Relaxed structures: Pnma PdSi(011) on Cmc21 Si2N2O(100)

2 cells of PdSi(011) on 3 of Si2N2O(100), with [100] along [010]; the film is strained by +3.5% and −2.0% in the plane and −0.6% along its normal. The learned potential PET-MAD placed the film on the substrate, for up to three pairs of terminations. DFT then relaxed up to 6 Å on each side of the interface, with the rest of the substrate held and the rest of the film rigid, and the same atoms of each slab alone.

The interface (60 N, 30 O, 32 Pd and 92 Si atoms), relaxed in r2SCAN+rVV10:
214
Lattice="0 5.4893 0 -14.5465 0 0 0 0 48" pbc="T T F"
O -14.207 1.614 7.181
O -9.358 1.614 7.181
O -4.509 1.614 7.181
Si -14.489 1.877 8.65
Si -9.64 1.877 8.65
Si -4.791 1.877 8.65
N -11.33 2.065 9.222
N -6.482 2.065 9.222
N -1.633 2.065 9.222
N -13.787 3.452 9.246
Si -12.147 3.494 9.208
N -8.938 3.452 9.246
Si -7.298 3.494 9.208
N -4.09 3.452 9.246
Si -2.449 3.494 9.208
N -11.344 4.841 9.74
N -6.495 4.841 9.74
N -1.646 4.841 9.74
N -13.801 0.736 9.838
N -8.952 0.736 9.838
N -4.103 0.736 9.838
Si -12.135 0.851 10.14
Si -7.286 0.851 10.14
Si -2.437 0.851 10.14
Si -14.516 4.72 10.148
Si -9.667 4.72 10.148
Si -4.818 4.72 10.148
O -11.84 1.145 11.713
O -6.991 1.145 11.713
O -2.143 1.145 11.713
O -14.323 4.321 11.713
O -9.474 4.321 11.713
O -4.625 4.321 11.713
Si -12.123 0.83 13.282
Si -7.274 0.83 13.282
Si -2.425 0.83 13.282
Si -9.699 4.659 13.282
Si -4.85 4.659 13.282
Si -0.001 4.659 13.282
N -13.797 0.682 13.645
N -8.948 0.682 13.645
N -4.1 0.682 13.645
N -11.373 4.807 13.645
N -6.524 4.807 13.645
N -1.675 4.807 13.645
N -11.373 2.062 14.221
N -6.524 2.062 14.221
N -1.675 2.062 14.221
N -13.797 3.427 14.221
N -8.948 3.427 14.221
N -4.1 3.427 14.221
Si -9.699 1.915 14.584
Si -4.85 1.915 14.584
Si -0.001 1.915 14.584
Si -12.123 3.575 14.584
Si -7.274 3.575 14.584
Si -2.425 3.575 14.584
O -14.292 1.574 16.152
O -9.443 1.574 16.152
O -4.594 1.574 16.152
O -11.867 3.915 16.152
O -7.019 3.915 16.152
O -2.17 3.915 16.152
Si -9.699 1.915 17.719
Si -4.85 1.915 17.719
Si -0.001 1.915 17.719
Si -12.123 3.575 17.719
Si -7.274 3.575 17.719
Si -2.425 3.575 17.719
N -11.373 2.062 18.082
N -6.524 2.062 18.082
N -1.675 2.062 18.082
N -13.797 3.427 18.082
N -8.948 3.427 18.082
N -4.1 3.427 18.082
N -13.797 0.682 18.659
N -8.948 0.682 18.659
N -4.1 0.682 18.659
N -11.373 4.807 18.659
N -6.524 4.807 18.659
N -1.675 4.807 18.659
Si -12.123 0.83 19.021
Si -7.274 0.83 19.021
Si -2.425 0.83 19.021
Si -9.699 4.659 19.021
Si -4.85 4.659 19.021
Si -0.001 4.659 19.021
O -11.867 1.171 20.589
O -7.019 1.171 20.589
O -2.17 1.171 20.589
O -14.292 4.319 20.589
O -9.443 4.319 20.589
O -4.594 4.319 20.589
Si -12.123 0.83 22.157
Si -7.274 0.83 22.157
Si -2.425 0.83 22.157
Si -9.699 4.659 22.157
Si -4.85 4.659 22.157
Si -0.001 4.659 22.157
N -13.797 0.682 22.519
N -8.948 0.682 22.519
N -4.1 0.682 22.519
N -11.373 4.807 22.519
N -6.524 4.807 22.519
N -1.675 4.807 22.519
N -11.373 2.062 23.096
N -6.524 2.062 23.096
N -1.675 2.062 23.096
N -13.797 3.427 23.096
N -8.948 3.427 23.096
N -4.1 3.427 23.096
Si -9.699 1.915 23.458
Si -4.85 1.915 23.458
Si -0.001 1.915 23.458
Si -12.123 3.575 23.458
Si -7.274 3.575 23.458
Si -2.425 3.575 23.458
O -14.196 1.578 24.996
O -9.405 1.595 25.032
O -4.493 1.554 24.99
O -7.081 3.94 25.033
O -2.227 3.907 25.026
O -11.917 3.87 25.061
Si -14.53 1.768 26.568
Si -9.658 1.848 26.619
Si -4.831 1.785 26.554
Si -2.433 3.425 26.562
Si -12.12 3.471 26.634
Si -7.253 3.476 26.583
N -6.529 1.92 26.735
N -1.677 1.894 26.772
N -11.342 1.948 26.934
N -13.766 3.229 27.111
N -8.914 3.342 27.09
N -4.078 3.254 27.052
N -13.825 0.438 27.391
N -4.099 0.493 27.425
N -8.867 0.605 27.53
N -1.664 4.615 27.502
N -6.477 4.639 27.575
N -11.337 4.703 27.589
Si -2.42 0.654 27.677
Si -12.18 0.71 27.779
Si -7.164 0.715 27.77
Si -9.651 4.618 28.028
Si -4.79 4.495 28.07
Si -0.017 4.47 28.075
O -2.12 1.031 29.232
O -6.565 1.222 29.205
O -12.279 1.193 29.334
Si -2.178 5.388 30.429
Si -9.491 4.997 30.467
Si -13.027 0.507 30.631
Si -5.934 0.546 30.558
Pd -4.34 4.314 30.561
Pd -0.067 4.288 30.67
Pd -7.268 4.175 31.377
Pd -10.838 1.421 31.474
Pd -3.728 1.535 31.454
Pd -11.622 4.248 31.638
Pd -8.017 1.35 31.657
Pd -0.643 1.473 31.672
Si -2.199 3.319 31.96
Si -5.808 2.487 32.145
Si -13.093 2.499 32.154
Si -9.436 3.213 32.157
Si -0.698 5.105 33.215
Si -4.266 0.408 33.423
Si -7.938 5.195 33.42
Si -11.586 0.451 33.452
Pd -5.788 4.146 34.106
Pd -2.136 1.44 34.169
Pd -9.411 1.48 34.228
Pd -13.083 4.137 34.151
Pd -13.719 1.399 34.391
Pd -6.392 1.406 34.447
Pd -10.056 4.206 34.415
Pd -2.767 4.189 34.391
Si -11.571 2.416 35.194
Si -4.246 2.419 35.166
Si -7.893 3.197 35.206
Si -0.635 3.191 35.175
Si -9.928 0.475 36.33
Si -2.655 0.475 36.33
Si -13.568 5.123 36.33
Si -6.295 5.123 36.33
Pd -7.754 1.444 37.079
Pd -0.48 1.444 37.079
Pd -11.393 4.156 37.072
Pd -4.12 4.156 37.072
Pd -12.07 1.394 37.376
Pd -4.797 1.394 37.376
Pd -8.433 4.208 37.382
Pd -1.159 4.208 37.382
Si -9.882 2.395 38.12
Si -2.608 2.395 38.12
Si -13.517 3.204 38.119
Si -6.244 3.204 38.119
Si -8.366 0.448 39.335
Si -1.093 0.448 39.335
Si -11.999 5.15 39.329
Si -4.726 5.15 39.329
Pd -13.475 1.485 39.92
Pd -6.202 1.485 39.92
Pd -9.84 4.11 39.924
Pd -2.567 4.11 39.924
Pd -10.564 1.429 40.194
Pd -3.291 1.429 40.194
Pd -14.197 4.17 40.194
Pd -6.923 4.17 40.194
Si -8.368 2.359 40.908
Si -1.095 2.359 40.908
Si -12.007 3.241 40.914
Si -4.734 3.241 40.914

The strained slab of Pnma PdSi(011) alone (32 Pd and 32 Si atoms), relaxed in r2SCAN+rVV10:
64
Lattice="0 5.4893 0 -14.5465 0 0 0 0 24" pbc="T T F"
Si -13.024 0.485 6.761
Si -5.751 0.485 6.761
Si -9.388 5.102 6.76
Si -2.114 5.102 6.76
Pd -10.838 1.415 7.567
Pd -3.565 1.415 7.567
Pd -14.475 4.171 7.568
Pd -7.201 4.171 7.568
Pd -7.95 1.366 7.796
Pd -0.677 1.366 7.797
Pd -11.587 4.22 7.798
Pd -4.314 4.22 7.798
Si -13.044 2.38 8.367
Si -5.771 2.38 8.367
Si -9.408 3.206 8.366
Si -2.134 3.206 8.366
Si -11.607 0.432 9.599
Si -4.334 0.432 9.599
Si -7.97 5.155 9.599
Si -0.697 5.155 9.599
Pd -9.438 1.451 10.36
Pd -2.165 1.451 10.36
Pd -13.076 4.136 10.361
Pd -5.802 4.136 10.361
Pd -13.706 1.398 10.657
Pd -6.433 1.398 10.657
Pd -10.069 4.188 10.655
Pd -2.795 4.188 10.655
Si -11.553 2.4 11.411
Si -4.28 2.4 11.411
Si -7.918 3.185 11.415
Si -0.644 3.185 11.415
Si -9.916 0.468 12.558
Si -2.643 0.468 12.558
Si -13.556 5.117 12.557
Si -6.283 5.117 12.557
Pd -7.742 1.437 13.307
Pd -0.468 1.437 13.307
Pd -11.381 4.15 13.3
Pd -4.108 4.15 13.3
Pd -12.058 1.387 13.603
Pd -4.785 1.387 13.603
Pd -8.421 4.202 13.609
Pd -1.147 4.202 13.609
Si -9.87 2.389 14.348
Si -2.596 2.389 14.348
Si -13.505 3.198 14.347
Si -6.231 3.198 14.347
Si -8.354 0.442 15.563
Si -1.08 0.442 15.563
Si -11.987 5.143 15.557
Si -4.714 5.143 15.557
Pd -13.463 1.479 16.148
Pd -6.19 1.479 16.148
Pd -9.828 4.104 16.152
Pd -2.555 4.104 16.152
Pd -10.552 1.423 16.421
Pd -3.279 1.423 16.421
Pd -14.185 4.163 16.422
Pd -6.911 4.163 16.422
Si -8.356 2.352 17.136
Si -1.083 2.352 17.136
Si -11.995 3.235 17.142
Si -4.722 3.235 17.142
